Relaxed structures: P63/mmc Zr(0001) on Pnma PdSi(111)

15 cells of Zr(0001) on 3 of PdSi(111), with [5-4-10] along [10-1]; the film is strained by +1.3% and −2.9% in the plane and +0.4% along its normal. The learned potential PET-MAD placed the film on the substrate, for up to three pairs of terminations. DFT then relaxed up to 6 Å on each side of the interface, with the rest of the substrate held and the rest of the film rigid, and the same atoms of each slab alone.

The interface (Pd60Si60Zr75), relaxed in r2SCAN+rVV10:
195
Lattice="4.7817 6.8032 0 -14.8876 6.8032 0 0 0 38.4" pbc="T T F"
Pd -4.135 3.44 7.187
Pd -12.467 10.243 7.187
Pd -5.91 10.243 7.187
Pd -11.454 7.464 7.487
Pd -4.898 7.464 7.487
Pd 1.658 7.464 7.487
Si -0.844 1.195 7.946
Si -9.176 7.998 7.946
Si -2.619 7.998 7.946
Si -5.093 5.291 8.267
Si 1.464 5.291 8.267
Pd -7.422 6.219 8.313
Pd -0.865 6.219 8.313
Si -6.868 12.094 8.267
Pd -9.197 13.022 8.313
Si -8.979 4.405 8.4
Si -2.423 4.405 8.4
Si -10.754 11.208 8.4
Pd -6.68 3.47 8.613
Pd -0.124 3.47 8.613
Si -13.256 8.561 8.644
Si -6.7 8.561 8.644
Si -0.143 8.561 8.644
Pd -8.455 10.273 8.613
Pd -2.42 2.243 9.653
Pd -10.751 9.046 9.653
Pd -4.195 9.046 9.653
Pd -9.882 6.341 9.809
Pd -3.325 6.341 9.809
Pd 3.231 6.341 9.809
Si -14.031 6.822 10.596
Si -7.474 6.822 10.596
Si -0.918 6.822 10.596
Pd -5.716 5.086 10.803
Pd 0.841 5.086 10.803
Pd -7.49 11.889 10.803
Si -3.308 4.185 10.909
Si -11.639 10.988 10.909
Si -5.083 10.988 10.909
Si -0.72 3.244 11
Si -9.052 10.047 11
Si -2.495 10.047 11
Pd -4.888 2.331 11.105
Pd -13.219 9.134 11.105
Pd -6.663 9.134 11.105
Si -11.487 7.387 11.336
Si -4.931 7.387 11.336
Si 1.626 7.387 11.336
Pd -0.721 1.065 12.127
Pd -9.052 7.868 12.127
Pd -2.496 7.868 12.127
Pd -8.141 5.151 12.394
Pd -1.585 5.151 12.394
Pd -9.916 11.954 12.394
Si -5.722 5.597 13.185
Si 0.834 5.597 13.185
Si -7.497 12.4 13.185
Pd -3.976 3.873 13.4
Pd 2.581 3.873 13.4
Pd -5.75 10.677 13.4
Si 1.014 2.011 13.574
Si -1.557 2.979 13.556
Si -7.317 8.814 13.574
Si -0.76 8.814 13.574
Si -9.888 9.782 13.556
Si -3.332 9.782 13.556
Pd -11.455 7.919 13.729
Pd -4.898 7.919 13.729
Pd 1.658 7.919 13.729
Si -9.708 6.196 13.945
Si -3.151 6.196 13.945
Si 3.405 6.196 13.945
Pd -7.311 6.648 14.704
Pd -0.754 6.634 14.691
Pd -13.826 6.652 14.756
Pd -8.158 10.702 14.945
Pd -6.389 3.935 14.986
Pd 0.221 3.919 15.009
Si -3.919 4.358 15.812
Si -5.724 11.136 15.812
Si 2.602 4.343 15.888
Pd -2.175 2.634 16.01
Si -1.553 8.55 16.121
Pd -3.945 9.438 16.061
Pd -10.499 9.456 16.118
Si 0.26 1.774 16.24
Si -5.56 7.591 16.189
Si 0.998 7.57 16.188
Si -12.149 7.756 16.235
Si -8.111 8.55 16.196
Pd -9.696 6.686 16.338
Pd 3.401 6.7 16.319
Si -1.4 4.928 16.437
Pd -3.12 6.69 16.394
Si -7.983 4.961 16.508
Si -9.744 11.752 16.532
Pd -7.371 12.342 17.103
Pd -5.484 5.427 17.347
Pd 1.034 5.433 17.438
Pd -4.565 2.682 17.583
Pd -6.355 9.471 17.646
Pd -12.873 9.571 17.929
Pd -0.375 1.356 18.602
Pd -8.801 8.231 18.617
Pd -2.331 8.424 18.56
Pd -1.607 5.64 18.676
Si 0.072 7.373 18.738
Si -10.453 9.981 18.7
Si -4.21 10.042 18.709
Si -2.434 2.762 18.839
Pd -8.034 5.431 18.846
Si 2.909 6.228 18.831
Si -6.442 7.27 18.788
Si -10.404 6.407 18.908
Si -3.868 6.552 18.886
Si -12.786 7.385 18.909
Pd -9.588 12.23 18.876
Si -6.151 3.821 19.011
Si -0.111 3.798 19.008
Si -7.159 11.186 19.162
Zr -4.68 2.335 20.817
Zr -5.48 8.731 20.823
Zr 0.553 5.863 20.922
Zr -11.053 8.221 20.892
Zr -5.294 5.609 20.955
Zr -11.464 11.325 21.011
Zr -1.758 0.982 21.135
Zr 0.94 2.605 21.123
Zr -8.565 10.109 21.121
Zr -7.687 3.529 21.199
Zr -2.039 4.149 21.195
Zr -10.442 4.973 21.249
Zr -8.131 6.991 21.165
Zr -2.405 7.223 21.172
Zr -13.574 6.393 21.355
Zr -4.043 4.082 23.512
Zr 1.144 7.726 23.533
Zr 1.556 4.533 23.584
Zr -6.99 5.428 23.62
Zr -4.386 7.245 23.563
Zr -7.291 8.639 23.606
Zr -10.333 9.962 23.64
Zr -0.966 2.645 23.688
Zr -1.338 5.844 23.672
Zr 4.109 6.302 23.661
Zr -9.965 6.85 23.665
Zr -12.855 8.19 23.721
Zr -1.698 9.029 23.653
Zr -4.712 10.352 23.717
Zr -7.689 11.73 23.749
Zr -1.701 0.925 26.24
Zr -4.679 2.286 26.24
Zr 0.885 2.74 26.24
Zr -7.656 3.647 26.24
Zr -2.092 4.1 26.24
Zr -10.634 5.007 26.24
Zr -5.07 5.461 26.24
Zr 0.494 5.915 26.24
Zr -13.611 6.368 26.24
Zr -8.047 6.822 26.24
Zr -2.483 7.275 26.24
Zr -11.025 8.182 26.24
Zr -5.461 8.636 26.24
Zr -8.438 9.996 26.24
Zr -11.416 11.357 26.24
Zr -0.966 2.664 28.855
Zr -3.944 4.025 28.855
Zr 1.62 4.479 28.855
Zr -6.921 5.386 28.855
Zr -1.357 5.839 28.855
Zr 4.207 6.293 28.855
Zr -9.899 6.746 28.855
Zr -4.335 7.2 28.855
Zr 1.229 7.654 28.855
Zr -12.876 8.107 28.855
Zr -7.312 8.561 28.855
Zr -1.748 9.014 28.855
Zr -10.29 9.921 28.855
Zr -4.726 10.375 28.855
Zr -7.703 11.735 28.855
Zr -1.696 0.924 31.289
Zr -4.674 2.285 31.289
Zr 0.89 2.738 31.289
Zr -7.651 3.645 31.289
Zr -2.087 4.099 31.289
Zr -10.629 5.006 31.289
Zr -5.065 5.46 31.289
Zr 0.499 5.913 31.289
Zr -13.606 6.367 31.289
Zr -8.042 6.82 31.289
Zr -2.478 7.274 31.289
Zr -11.02 8.181 31.289
Zr -5.456 8.634 31.289
Zr -8.433 9.995 31.289
Zr -11.411 11.356 31.289

The strained slab of P63/mmc Zr(0001) alone (Zr75), relaxed in r2SCAN+rVV10:
75
Lattice="4.7817 6.8032 0 -14.8876 6.8032 0 0 0 24" pbc="T T F"
Zr -1.785 0.96 6.936
Zr -4.766 2.317 6.936
Zr 0.8 2.771 6.936
Zr -7.738 3.68 6.936
Zr -2.175 4.133 6.936
Zr -10.72 5.04 6.937
Zr -5.156 5.494 6.937
Zr 0.41 5.946 6.936
Zr -13.695 6.399 6.936
Zr -8.131 6.853 6.935
Zr -2.568 7.308 6.935
Zr -11.109 8.216 6.936
Zr -5.546 8.668 6.936
Zr -8.522 10.03 6.936
Zr -11.502 11.39 6.936
Zr -1.033 2.714 9.36
Zr -4.012 4.074 9.361
Zr 1.553 4.528 9.361
Zr -6.988 5.436 9.359
Zr -1.424 5.889 9.36
Zr 4.14 6.342 9.361
Zr -9.966 6.796 9.36
Zr -4.402 7.25 9.36
Zr 1.161 7.703 9.36
Zr -12.944 8.156 9.36
Zr -7.379 8.61 9.36
Zr -1.815 9.064 9.36
Zr -10.357 9.971 9.36
Zr -4.793 10.424 9.361
Zr -7.771 11.786 9.359
Zr -1.737 0.93 11.999
Zr -4.715 2.29 11.999
Zr 0.849 2.744 11.999
Zr -7.692 3.651 11.999
Zr -2.128 4.105 11.999
Zr -10.67 5.012 11.999
Zr -5.106 5.465 11.999
Zr 0.458 5.919 11.999
Zr -13.648 6.372 11.999
Zr -8.084 6.826 11.999
Zr -2.52 7.28 11.999
Zr -11.061 8.187 11.999
Zr -5.497 8.64 11.999
Zr -8.475 10.001 11.999
Zr -11.452 11.361 11.999
Zr -1.002 2.669 14.615
Zr -3.98 4.029 14.615
Zr 1.584 4.483 14.615
Zr -6.957 5.39 14.615
Zr -1.393 5.844 14.615
Zr 4.17 6.297 14.615
Zr -9.935 6.751 14.615
Zr -4.371 7.204 14.615
Zr 1.193 7.658 14.615
Zr -12.912 8.111 14.615
Zr -7.348 8.565 14.615
Zr -1.785 9.018 14.615
Zr -10.326 9.926 14.615
Zr -4.762 10.379 14.615
Zr -7.74 11.74 14.615
Zr -1.732 0.928 17.049
Zr -4.71 2.289 17.049
Zr 0.854 2.743 17.049
Zr -7.688 3.65 17.049
Zr -2.124 4.103 17.049
Zr -10.665 5.01 17.049
Zr -5.101 5.464 17.049
Zr 0.463 5.918 17.049
Zr -13.643 6.371 17.049
Zr -8.079 6.825 17.049
Zr -2.515 7.278 17.049
Zr -11.056 8.185 17.049
Zr -5.492 8.639 17.049
Zr -8.47 9.999 17.049
Zr -11.447 11.36 17.049

The interface (Pd60Si60Zr75), relaxed in r2SCAN+rVV10:
195
Lattice="4.7817 6.8032 0 -14.8876 6.8032 0 0 0 38.4" pbc="T T F"
Pd -11.442 7.293 7.263
Pd -4.885 7.293 7.263
Pd 1.671 7.293 7.263
Si -0.813 1.084 7.647
Si -9.144 7.887 7.647
Si -2.588 7.887 7.647
Si -4.932 5.044 7.892
Si 1.625 5.044 7.892
Si -6.706 11.847 7.892
Si -9.128 4.408 8.025
Si -2.572 4.408 8.025
Pd -7.421 6.141 7.995
Pd -0.865 6.141 7.995
Si -10.903 11.211 8.025
Pd -9.196 12.944 7.995
Pd -6.633 3.381 8.224
Pd -0.076 3.381 8.224
Pd -8.408 10.184 8.224
Si -13.214 8.51 8.345
Si -6.657 8.51 8.345
Si -0.101 8.51 8.345
Pd -2.452 2.253 9.255
Pd -10.783 9.056 9.255
Pd -4.227 9.056 9.255
Pd -9.847 6.35 9.58
Pd -3.291 6.35 9.58
Pd 3.266 6.35 9.58
Si -14.014 6.813 10.25
Si -7.457 6.813 10.25
Si -0.901 6.813 10.25
Pd -5.714 5.052 10.462
Pd 0.842 5.051 10.462
Pd -7.489 11.855 10.462
Si -0.719 3.221 10.626
Si -3.305 4.153 10.562
Si -9.05 10.024 10.626
Si -2.494 10.024 10.626
Si -11.636 10.957 10.562
Si -5.08 10.957 10.562
Pd -4.871 2.309 10.819
Pd -13.202 9.112 10.819
Pd -6.646 9.112 10.819
Si -11.482 7.374 11.008
Si -4.925 7.374 11.008
Si 1.631 7.374 11.008
Pd -0.709 1.068 11.813
Pd -9.04 7.871 11.813
Pd -2.484 7.871 11.813
Pd -8.137 5.14 12.063
Pd -1.581 5.14 12.063
Pd -9.912 11.943 12.063
Si -5.722 5.597 12.848
Si 0.834 5.597 12.848
Si -7.497 12.4 12.848
Pd -3.976 3.873 13.063
Pd 2.581 3.873 13.063
Pd -5.75 10.677 13.063
Si 1.014 2.011 13.237
Si -1.557 2.979 13.219
Si -7.317 8.814 13.237
Si -0.76 8.814 13.237
Si -9.888 9.782 13.219
Si -3.332 9.782 13.219
Pd -11.455 7.919 13.393
Pd -4.898 7.919 13.393
Pd 1.658 7.919 13.393
Si -9.708 6.196 13.608
Si -3.151 6.196 13.608
Si 3.405 6.196 13.608
Pd -13.862 6.629 14.37
Pd -0.747 6.64 14.395
Pd -7.308 6.651 14.358
Pd -6.363 3.931 14.63
Pd -8.143 10.745 14.644
Pd 0.186 3.932 14.691
Si -3.907 4.406 15.518
Si 2.624 4.372 15.503
Si -5.714 11.229 15.461
Pd -3.964 9.468 15.625
Si 0.061 1.686 15.717
Pd -2.206 2.655 15.653
Si -12.085 7.632 15.827
Si -5.541 7.621 15.812
Si -8.15 8.575 15.803
Si -1.549 8.562 15.819
Pd -10.477 9.478 15.753
Si 1.001 7.585 15.876
Pd -9.677 6.727 16.026
Pd 3.381 6.664 16.034
Pd -3.096 6.734 16.118
Si -7.925 4.993 16.153
Si -1.362 4.971 16.264
Si -9.692 11.775 16.258
Pd 1.736 2.616 16.948
Pd -5.549 5.505 16.922
Pd -12.009 5.536 16.99
Pd 1.034 5.493 17.093
Pd -6.391 9.505 17.126
Pd -4.575 2.674 17.214
Si -3.91 9.992 18.022
Pd -0.499 1.448 18.328
Pd -8.793 8.385 18.338
Pd -2.16 8.48 18.411
Pd -7.95 5.572 18.492
Pd -1.382 5.819 18.531
Si -6.44 7.394 18.486
Si 0.388 7.446 18.65
Si -10.394 10.165 18.568
Pd -9.628 12.46 18.587
Si -2.6 2.561 18.748
Si 2.818 6.206 18.722
Si -4.044 6.975 18.698
Si -12.865 7.682 18.663
Si -7.843 10.763 18.676
Si -6.125 3.958 18.786
Si -10.491 6.687 18.75
Si -0.226 3.801 18.857
Pd -3.788 4.653 18.972
Pd 2.205 3.828 19.159
Pd -5.555 11.12 19.196
Zr -11.143 8.436 20.727
Zr -5.509 8.675 20.694
Zr -4.791 2.445 20.791
Zr -7.838 3.689 20.936
Zr 0.572 5.75 20.872
Zr -8.287 6.982 20.926
Zr -1.961 1.013 20.981
Zr -5.382 5.637 21.022
Zr -2.542 7.189 20.974
Zr -2.115 4.142 21.104
Zr -13.686 6.565 21.149
Zr -8.513 10.112 21.093
Zr 0.759 2.718 21.229
Zr -11.262 11.546 21.195
Zr -10.816 5.367 21.486
Zr -0.666 7.406 23.372
Zr -3.731 8.761 23.433
Zr -2.995 2.445 23.549
Zr -5.893 3.737 23.503
Zr -6.355 7.08 23.528
Zr -9.334 8.316 23.506
Zr -0.101 1.058 23.613
Zr -0.398 4.333 23.64
Zr -8.694 5.166 23.592
Zr -3.367 5.637 23.558
Zr 2.177 6.073 23.59
Zr -12.187 9.756 23.583
Zr -6.616 10.072 23.59
Zr -11.963 6.771 23.702
Zr -9.495 11.557 23.674
Zr -1.815 1.056 26.166
Zr -4.793 2.417 26.166
Zr 0.771 2.87 26.166
Zr -7.77 3.777 26.166
Zr -2.206 4.231 26.166
Zr -10.748 5.138 26.166
Zr -5.184 5.591 26.166
Zr 0.38 6.045 26.166
Zr -13.725 6.498 26.166
Zr -8.161 6.952 26.166
Zr -2.597 7.406 26.166
Zr -11.139 8.313 26.166
Zr -5.575 8.766 26.166
Zr -8.552 10.127 26.166
Zr -11.53 11.488 26.166
Zr 0.036 1.131 28.781
Zr -2.941 2.492 28.781
Zr -5.919 3.852 28.781
Zr -0.355 4.306 28.781
Zr -8.896 5.213 28.781
Zr -3.332 5.667 28.781
Zr 2.232 6.12 28.781
Zr -11.874 6.574 28.781
Zr -6.31 7.027 28.781
Zr -0.746 7.481 28.781
Zr -9.287 8.388 28.781
Zr -3.723 8.841 28.781
Zr -12.265 9.748 28.781
Zr -6.701 10.202 28.781
Zr -9.679 11.563 28.781
Zr -1.82 1.057 31.215
Zr -4.798 2.418 31.215
Zr 0.766 2.872 31.215
Zr -7.775 3.779 31.215
Zr -2.211 4.232 31.215
Zr -10.753 5.139 31.215
Zr -5.189 5.593 31.215
Zr 0.375 6.046 31.215
Zr -13.73 6.5 31.215
Zr -8.166 6.953 31.215
Zr -2.602 7.407 31.215
Zr -11.144 8.314 31.215
Zr -5.58 8.768 31.215
Zr -8.557 10.128 31.215
Zr -11.535 11.489 31.215

The interface (Pd60Si60Zr75), relaxed in r2SCAN+rVV10:
195
Lattice="4.7817 6.8032 0 -14.8876 6.8032 0 0 0 38.4" pbc="T T F"
Si -2.427 2.334 7.289
Si -10.758 9.137 7.289
Si -4.202 9.137 7.289
Pd -0.757 0.563 7.524
Si -10.91 5.691 7.486
Si -4.354 5.691 7.486
Si 2.203 5.691 7.486
Si -13.3 6.335 7.501
Si -6.744 6.335 7.501
Si -0.188 6.335 7.501
Pd -9.088 7.367 7.524
Pd -2.532 7.367 7.524
Pd -8.381 4.612 7.78
Pd -1.824 4.613 7.78
Pd -10.155 11.416 7.78
Si -0.019 2.949 7.891
Si -8.351 9.752 7.891
Si -1.794 9.752 7.891
Pd -4.279 3.467 8.591
Pd 2.277 3.467 8.591
Pd -6.054 10.27 8.591
Pd -11.643 7.596 9.065
Pd -5.087 7.596 9.065
Pd 1.47 7.596 9.065
Si -0.884 1.265 9.772
Si -9.215 8.068 9.772
Si -2.659 8.068 9.772
Si -11.613 5.376 10.034
Si -5.056 5.376 10.034
Si 1.5 5.376 10.034
Pd -7.489 6.286 10.002
Pd -0.933 6.286 10.002
Pd -9.264 13.089 10.002
Si -9.09 4.442 10.111
Si -2.533 4.442 10.111
Si -10.864 11.246 10.111
Pd -6.626 3.557 10.378
Pd -0.069 3.557 10.378
Pd -8.4 10.361 10.378
Si -13.244 8.633 10.492
Si -6.687 8.633 10.492
Si -0.131 8.633 10.492
Pd -2.482 2.304 11.334
Pd -10.813 9.107 11.334
Pd -4.257 9.107 11.334
Pd -9.919 6.381 11.563
Pd -3.362 6.381 11.563
Pd 3.194 6.381 11.563
Si -14.054 6.844 12.359
Si -7.497 6.844 12.359
Si -0.941 6.844 12.359
Pd -5.75 5.121 12.575
Pd 0.806 5.121 12.575
Pd -7.525 11.924 12.575
Si -0.76 3.258 12.748
Si -3.332 4.226 12.731
Si -9.092 10.061 12.748
Si -2.535 10.061 12.748
Si -11.663 11.03 12.731
Si -5.106 11.03 12.731
Pd -4.898 2.364 12.904
Pd 1.658 2.364 12.904
Pd -6.673 9.167 12.904
Si -11.482 7.444 13.12
Si -4.926 7.444 13.12
Si 1.63 7.444 13.12
Pd -0.733 1.086 13.911
Pd -9.064 7.889 13.911
Pd -2.507 7.89 13.911
Pd -8.137 5.171 14.178
Pd -1.585 5.181 14.151
Pd -9.902 11.939 14.171
Si -5.729 5.609 14.999
Si 0.835 5.608 14.984
Si -7.512 12.41 15.047
Pd -3.962 3.901 15.158
Pd 2.589 3.88 15.177
Pd -5.72 10.664 15.18
Si -1.539 3.018 15.325
Si 1.046 1.975 15.422
Si -7.325 8.814 15.379
Si -0.762 8.841 15.423
Si -9.95 9.765 15.38
Si -3.284 9.807 15.365
Pd -11.473 7.915 15.507
Pd -4.887 7.925 15.518
Pd 1.696 7.961 15.544
Si -9.694 6.221 15.736
Si 3.447 6.229 15.704
Si -3.056 6.292 15.753
Pd -0.657 6.682 16.499
Pd -13.924 6.638 16.576
Pd -7.249 6.667 16.58
Pd 0.181 3.908 16.731
Pd -8.235 10.687 16.718
Pd -6.335 3.919 16.788
Si 2.72 4.477 17.545
Si -3.743 4.562 17.483
Si -5.752 11.335 17.547
Pd -4.077 9.623 17.715
Si 0.112 1.777 17.948
Pd -2.12 2.808 17.877
Si -8.205 8.56 17.947
Si 0.99 7.745 17.973
Pd -9.73 6.718 18.131
Pd 3.336 6.846 18.103
Si -5.53 7.741 18.099
Pd -10.452 9.558 18.083
Pd -2.98 6.851 18.151
Si -7.709 5.128 18.517
Si -1.339 5.087 18.491
Si -9.859 11.929 18.533
Pd 0.96 5.595 18.801
Pd -7.524 12.34 18.778
Pd -4.664 2.877 18.927
Pd -5.369 5.571 18.878
Si -2.11 8.982 18.855
Pd 1.769 2.932 19.061
Si -11.713 7.784 19.14
Pd -6.511 9.652 19.146
Zr -2.696 1.618 20.625
Zr -0.827 6.984 20.62
Zr -14.386 7.245 20.624
Zr -9.062 4.448 20.666
Zr -3.225 4.872 20.676
Zr -3.922 8.076 20.695
Zr -0.24 3.734 20.787
Zr 2.68 5.411 20.836
Zr -9.157 7.822 20.766
Zr -9.261 10.898 21.009
Zr -6.59 6.325 21.111
Zr -6.101 3.293 21.2
Zr -11.601 6.03 21.267
Zr -11.926 9.191 21.418
Zr -6.67 9.502 21.636
Zr -0.961 1.782 23.215
Zr -3.844 3.119 23.315
Zr -4.384 6.259 23.305
Zr 1.118 6.846 23.251
Zr -1.405 5.039 23.37
Zr -1.829 8.051 23.426
Zr -10.755 12.278 23.44
Zr 1.472 3.796 23.532
Zr -9.773 5.855 23.48
Zr -6.938 4.573 23.639
Zr -13.011 7.332 23.612
Zr -10.083 9.072 23.565
Zr -4.5 9.467 23.552
Zr -7.289 7.613 23.712
Zr -7.758 11.11 23.754
Zr 0.124 0.466 26.104
Zr -2.854 1.827 26.104
Zr -5.831 3.188 26.104
Zr -0.267 3.641 26.104
Zr -8.809 4.548 26.104
Zr -3.245 5.002 26.104
Zr 2.319 5.456 26.104
Zr -11.786 5.909 26.104
Zr -6.222 6.363 26.104
Zr -0.658 6.816 26.104
Zr -9.2 7.723 26.104
Zr -3.636 8.177 26.104
Zr -12.177 9.084 26.104
Zr -6.614 9.537 26.104
Zr -9.591 10.898 26.104
Zr -1.002 1.902 28.72
Zr -3.98 3.263 28.72
Zr 1.584 3.717 28.72
Zr -6.957 4.624 28.72
Zr -1.394 5.077 28.72
Zr -9.935 5.984 28.72
Zr -4.371 6.438 28.72
Zr 1.193 6.891 28.72
Zr -12.912 7.345 28.72
Zr -7.349 7.798 28.72
Zr -1.785 8.252 28.72
Zr -10.326 9.159 28.72
Zr -4.762 9.613 28.72
Zr -7.74 10.973 28.72
Zr -10.717 12.334 28.72
Zr 0.119 0.468 31.154
Zr -2.859 1.829 31.154
Zr -5.836 3.189 31.154
Zr -0.272 3.643 31.154
Zr -8.814 4.55 31.154
Zr -3.25 5.003 31.154
Zr 2.314 5.457 31.154
Zr -11.791 5.91 31.154
Zr -6.227 6.364 31.154
Zr -0.663 6.818 31.154
Zr -9.205 7.725 31.154
Zr -3.641 8.178 31.154
Zr -12.182 9.085 31.154
Zr -6.618 9.539 31.154
Zr -9.596 10.9 31.154
